Relaxed structures: I4/mmm Ba4As2O(001) on R-3m NaYS2(0001)

6 cells of Ba4As2O(001) on 12 of NaYS2(0001), with [210] along [11-20]; the film is strained by +5.0% and −2.0% in the plane and −0.7% along its normal. The learned potential PET-MAD placed the film on the substrate, for up to three pairs of terminations. DFT then relaxed up to 6 Å on each side of the interface, with the rest of the substrate held and the rest of the film rigid, and the same atoms of each slab alone.

The interface (36 As, 72 Ba, 36 Na, 18 O, 72 S and 36 Y atoms), relaxed in r2SCAN+rVV10:
270
Lattice="5.9381 -10.285 0 13.8555 3.4283 0 0 0 57.6" pbc="T T F"
Na 7.888 -6.874 6.778
Na 15.805 -6.873 6.778
Na 5.908 -3.445 6.778
Na 13.826 -3.445 6.778
Na 3.929 -0.017 6.778
Na 11.846 -0.017 6.778
S 9.881 -8.008 8.127
S 7.902 -4.58 8.127
S 15.819 -4.58 8.127
S 5.922 -1.152 8.127
S 13.84 -1.152 8.127
S 11.86 2.277 8.127
S 5.946 -7.993 8.189
S 13.864 -7.993 8.189
S 3.967 -4.564 8.189
S 11.884 -4.564 8.189
S 1.988 -1.136 8.189
S 9.905 -1.136 8.189
Y 9.915 -5.706 9.64
Y 17.832 -5.706 9.64
Y 7.935 -2.277 9.64
Y 15.853 -2.277 9.64
Y 5.956 1.151 9.64
Y 13.873 1.151 9.64
Y 7.895 -9.155 9.706
Y 5.915 -5.727 9.706
Y 13.833 -5.727 9.706
Y 3.936 -2.298 9.706
Y 11.853 -2.298 9.706
Y 9.874 1.13 9.706
S 11.853 -6.869 11.183
S 7.938 -6.843 11.182
S 15.855 -6.843 11.182
S 5.959 -3.414 11.182
S 9.874 -3.441 11.183
S 13.876 -3.414 11.182
S 17.791 -3.441 11.183
S 3.979 0.014 11.182
S 7.894 -0.012 11.183
S 11.897 0.014 11.182
S 15.812 -0.012 11.183
S 13.832 3.416 11.183
Na 5.938 -8 12.959
Na 9.897 -8 12.959
Na 13.855 -8 12.959
Na 3.959 -4.571 12.959
Na 7.917 -4.571 12.959
Na 11.876 -4.571 12.959
Na 15.835 -4.571 12.959
Na 1.979 -1.143 12.959
Na 5.938 -1.143 12.959
Na 9.897 -1.143 12.959
Na 13.855 -1.143 12.959
Na 11.876 2.286 12.959
S 7.917 -9.142 14.721
S 5.938 -5.714 14.721
S 9.897 -5.714 14.721
S 13.855 -5.714 14.721
S 17.814 -5.714 14.721
S 3.959 -2.286 14.721
S 7.917 -2.286 14.721
S 11.876 -2.286 14.721
S 15.835 -2.286 14.721
S 5.938 1.143 14.721
S 9.897 1.143 14.721
S 13.855 1.143 14.721
Y 3.959 -6.857 16.237
Y 7.917 -6.857 16.237
Y 11.876 -6.857 16.237
Y 15.835 -6.857 16.237
Y 1.979 -3.428 16.237
Y 5.938 -3.428 16.237
Y 9.897 -3.428 16.237
Y 13.855 -3.428 16.237
Y 0 0 16.237
Y 3.959 0 16.237
Y 7.917 0 16.237
Y 11.876 0 16.237
S 5.938 -8 17.752
S 9.897 -8 17.752
S 13.855 -8 17.752
S 3.959 -4.571 17.752
S 7.917 -4.571 17.752
S 11.876 -4.571 17.752
S 15.835 -4.571 17.752
S 1.979 -1.143 17.752
S 5.938 -1.143 17.752
S 9.897 -1.143 17.752
S 13.855 -1.143 17.752
S 11.876 2.286 17.752
Na 7.917 -9.142 19.514
Na 5.938 -5.714 19.514
Na 9.897 -5.714 19.514
Na 13.855 -5.714 19.514
Na 17.814 -5.714 19.514
Na 3.959 -2.286 19.514
Na 7.917 -2.286 19.514
Na 11.876 -2.286 19.514
Na 15.835 -2.286 19.514
Na 5.938 1.143 19.514
Na 9.897 1.143 19.514
Na 13.855 1.143 19.514
S 5.936 -10.259 21.31
S 7.9 -6.854 21.321
S 11.857 -6.825 21.274
S 15.854 -6.846 21.282
S 17.806 -3.453 21.329
S 5.93 -3.43 21.291
S 9.898 -3.441 21.33
S 13.85 -3.436 21.312
S 3.974 0.005 21.267
S 7.915 -0.007 21.265
S 11.883 0.006 21.304
S 15.837 -0.013 21.286
Y 9.91 -8.004 22.762
Y 13.842 -7.98 22.761
Y 3.959 -4.591 22.834
Y 7.871 -4.559 22.82
Y 11.903 -4.565 22.848
Y 13.864 -1.159 22.808
Y 2.001 -1.145 22.754
Y 5.951 -1.146 22.801
Y 9.884 -1.139 22.787
Y 11.875 2.305 22.787
Y 5.917 -7.977 22.861
Y 15.808 -4.591 22.855
S 7.96 -9.158 24.322
S 13.833 -5.768 24.308
S 3.961 -2.28 24.306
S 7.898 -2.257 24.329
S 15.813 -2.307 24.317
S 5.969 1.16 24.294
S 9.856 1.168 24.285
S 13.899 1.17 24.303
S 5.91 -5.685 24.355
S 9.879 -5.747 24.351
S 17.811 -5.747 24.415
S 11.873 -2.23 24.381
Na 9.847 -3.468 25.826
Na 11.846 0.277 25.844
Na 2.036 -3.463 25.887
Na 4.08 -0.073 25.923
Na 7.807 -6.847 25.973
Na 15.814 -7.004 26.367
Ba 11.77 -6.909 26.658
Ba 0.164 0.004 26.701
Ba 8.252 -0.127 26.823
Ba 17.096 -3.729 26.96
Ba 5.848 -3.684 27.627
Ba 13.035 -2.259 27.809
As 11.802 1.736 28.213
As 6.357 -7.346 28.283
As 13.989 -5.372 28.253
As 5.398 0.244 28.314
As 9.371 -2.721 28.38
As 16.338 -1.025 28.404
O 5.918 -3.614 30.216
O 12.865 -1.939 30.346
Ba 8.096 -5.135 30.399
Ba 3.755 -2.045 30.439
Ba 8.883 -8.732 30.452
Ba 15.826 -7.038 30.506
Ba 10.686 -0.424 30.544
Ba 14.17 0.471 30.526
Ba 12.404 -7.917 30.664
Ba 19.25 -6.145 30.675
Ba 4.584 -5.876 30.741
Ba 11.496 -4.252 30.651
Ba 7.27 -1.332 30.73
Ba 15.044 -3.359 30.783
O 10.21 -6.507 30.941
O 1.632 -0.715 30.928
O 17.148 -4.759 31.032
O 8.568 0.954 31.015
As 6.751 -7.322 32.917
As 13.678 -5.608 32.917
As 9.39 -2.751 32.917
As 16.318 -1.037 32.917
As 5.101 0.106 32.917
As 12.029 1.82 32.917
Ba 10.213 -6.461 33.598
Ba 17.141 -4.747 33.598
Ba 5.924 -3.604 33.598
Ba 12.852 -1.89 33.598
Ba 1.636 -0.748 33.598
Ba 8.563 0.967 33.598
Ba 6.747 -7.318 36.17
Ba 13.675 -5.604 36.17
Ba 9.386 -2.747 36.17
Ba 16.314 -1.033 36.17
Ba 5.098 0.11 36.17
Ba 12.026 1.824 36.17
As 10.208 -6.465 36.852
As 17.136 -4.751 36.852
As 5.92 -3.608 36.852
As 12.847 -1.894 36.852
As 1.631 -0.751 36.852
As 8.559 0.963 36.852
Ba 8.892 -8.748 39.166
Ba 12.357 -7.89 39.166
O 6.748 -7.318 39.163
Ba 15.82 -7.033 39.166
Ba 19.285 -6.176 39.166
Ba 4.603 -5.891 39.166
O 13.676 -5.604 39.163
Ba 8.068 -5.033 39.166
Ba 11.531 -4.176 39.166
Ba 14.996 -3.319 39.166
O 9.387 -2.747 39.163
Ba 3.78 -2.176 39.166
Ba 7.242 -1.32 39.166
O 16.315 -1.033 39.163
Ba 10.707 -0.462 39.166
O 5.099 0.11 39.163
Ba 14.17 0.395 39.166
O 12.026 1.824 39.163
As 10.215 -6.465 41.48
As 17.142 -4.751 41.48
As 5.926 -3.608 41.48
As 12.854 -1.894 41.48
As 1.637 -0.751 41.48
As 8.565 0.963 41.48
Ba 6.749 -7.319 42.161
Ba 13.677 -5.604 42.161
Ba 9.388 -2.747 42.161
Ba 16.316 -1.033 42.161
Ba 5.1 0.11 42.161
Ba 12.027 1.824 42.161
Ba 10.211 -6.461 44.733
Ba 17.139 -4.747 44.733
Ba 5.923 -3.604 44.733
Ba 12.85 -1.89 44.733
Ba 1.634 -0.747 44.733
Ba 8.562 0.967 44.733
As 6.745 -7.322 45.415
As 13.672 -5.608 45.415
As 9.384 -2.751 45.415
As 16.311 -1.037 45.415
As 5.095 0.106 45.415
As 12.023 1.82 45.415
Ba 12.355 -7.887 47.849
Ba 19.283 -6.173 47.849
Ba 8.067 -5.03 47.849
Ba 14.994 -3.316 47.849
Ba 3.778 -2.173 47.849
Ba 10.706 -0.459 47.849
Ba 8.894 -8.747 47.892
Ba 15.822 -7.033 47.892
Ba 4.605 -5.89 47.892
Ba 11.533 -4.176 47.892
Ba 7.245 -1.319 47.892
Ba 14.172 0.395 47.892
O 10.217 -6.457 48.242
O 17.145 -4.743 48.242
O 5.928 -3.6 48.242
O 12.856 -1.886 48.242
O 1.64 -0.744 48.242
O 8.567 0.971 48.242
As 6.75 -7.338 50.087
As 13.678 -5.623 50.087
As 9.389 -2.766 50.087
As 16.317 -1.052 50.087
As 5.1 0.09 50.087
As 12.028 1.805 50.087
Ba 10.215 -6.437 50.807
Ba 17.142 -4.723 50.807
Ba 5.926 -3.58 50.807
Ba 12.854 -1.866 50.807
Ba 1.638 -0.723 50.807
Ba 8.565 0.991 50.807

The strained slab of I4/mmm Ba4As2O(001) alone (36 As, 72 Ba and 18 O atoms), relaxed in r2SCAN+rVV10:
126
Lattice="5.9381 -10.285 0 13.8555 3.4283 0 0 0 38.4" pbc="T T F"
Ba 10.22 -6.473 7.624
Ba 17.144 -4.728 7.626
Ba 5.912 -3.578 7.616
Ba 12.849 -1.868 7.617
Ba 1.636 -0.691 7.626
Ba 8.566 1.018 7.624
As 6.751 -7.335 8.288
As 13.679 -5.619 8.287
As 9.391 -2.747 8.287
As 16.322 -1.041 8.286
As 5.095 0.123 8.289
As 12.027 1.83 8.29
O 10.212 -6.455 10.179
O 17.14 -4.736 10.181
O 5.924 -3.592 10.165
O 12.854 -1.88 10.165
O 1.637 -0.734 10.181
O 8.565 0.981 10.179
Ba 8.882 -8.728 10.502
Ba 12.349 -7.892 10.544
Ba 15.814 -7.017 10.492
Ba 19.274 -6.179 10.539
Ba 4.607 -5.88 10.483
Ba 8.068 -5.02 10.519
Ba 11.533 -4.168 10.474
Ba 14.993 -3.311 10.532
Ba 3.788 -2.152 10.533
Ba 7.26 -1.313 10.472
Ba 10.715 -0.442 10.529
Ba 14.188 0.399 10.472
As 6.748 -7.312 12.954
As 13.676 -5.598 12.954
As 9.387 -2.741 12.954
As 16.315 -1.026 12.954
As 5.098 0.116 12.954
As 12.026 1.831 12.954
Ba 10.21 -6.451 13.635
Ba 17.138 -4.737 13.635
Ba 5.922 -3.594 13.635
Ba 12.849 -1.88 13.635
Ba 1.633 -0.737 13.635
Ba 8.561 0.977 13.635
Ba 6.745 -7.307 16.207
Ba 13.672 -5.593 16.207
Ba 9.384 -2.736 16.207
Ba 16.311 -1.022 16.207
Ba 5.095 0.121 16.207
Ba 12.023 1.835 16.207
As 10.206 -6.455 16.889
As 17.133 -4.74 16.889
As 5.917 -3.598 16.889
As 12.845 -1.884 16.889
As 1.628 -0.741 16.889
As 8.556 0.973 16.889
Ba 8.889 -8.737 19.204
Ba 12.354 -7.88 19.203
O 6.745 -7.308 19.2
Ba 15.817 -7.023 19.204
Ba 19.282 -6.165 19.203
Ba 4.601 -5.88 19.204
O 13.673 -5.593 19.2
Ba 8.066 -5.023 19.203
Ba 11.528 -4.166 19.204
Ba 14.993 -3.309 19.203
O 9.385 -2.737 19.2
Ba 3.777 -2.166 19.203
Ba 7.24 -1.309 19.204
O 16.312 -1.022 19.2
Ba 10.705 -0.452 19.203
O 5.096 0.12 19.2
Ba 14.167 0.405 19.204
O 12.024 1.835 19.2
As 10.212 -6.455 21.517
As 17.14 -4.74 21.517
As 5.923 -3.598 21.517
As 12.851 -1.883 21.517
As 1.635 -0.741 21.517
As 8.562 0.974 21.517
Ba 6.746 -7.308 22.198
Ba 13.674 -5.594 22.198
Ba 9.386 -2.737 22.198
Ba 16.313 -1.023 22.198
Ba 5.097 0.12 22.198
Ba 12.025 1.834 22.198
Ba 10.208 -6.45 24.77
Ba 17.136 -4.736 24.77
Ba 5.92 -3.593 24.77
Ba 12.848 -1.879 24.77
Ba 1.631 -0.737 24.77
Ba 8.559 0.978 24.77
As 6.742 -7.312 25.452
As 13.669 -5.598 25.452
As 9.381 -2.741 25.452
As 16.309 -1.027 25.452
As 5.092 0.116 25.452
As 12.02 1.83 25.452
Ba 8.891 -8.736 27.929
Ba 12.352 -7.876 27.886
Ba 15.819 -7.022 27.929
Ba 19.28 -6.162 27.886
Ba 4.603 -5.88 27.929
Ba 8.064 -5.019 27.886
Ba 11.53 -4.165 27.929
Ba 14.992 -3.305 27.886
Ba 3.775 -2.162 27.886
Ba 7.242 -1.308 27.929
Ba 10.703 -0.448 27.886
Ba 14.17 0.406 27.929
O 10.214 -6.447 28.279
O 17.142 -4.733 28.279
O 5.926 -3.59 28.279
O 12.853 -1.876 28.279
O 1.637 -0.733 28.279
O 8.565 0.981 28.279
As 6.747 -7.327 30.124
As 13.675 -5.613 30.124
As 9.386 -2.756 30.124
As 16.314 -1.042 30.124
As 5.098 0.101 30.124
As 12.025 1.815 30.124
Ba 10.212 -6.426 30.844
Ba 17.14 -4.712 30.844
Ba 5.923 -3.57 30.844
Ba 12.851 -1.855 30.844
Ba 1.635 -0.713 30.844
Ba 8.563 1.002 30.844
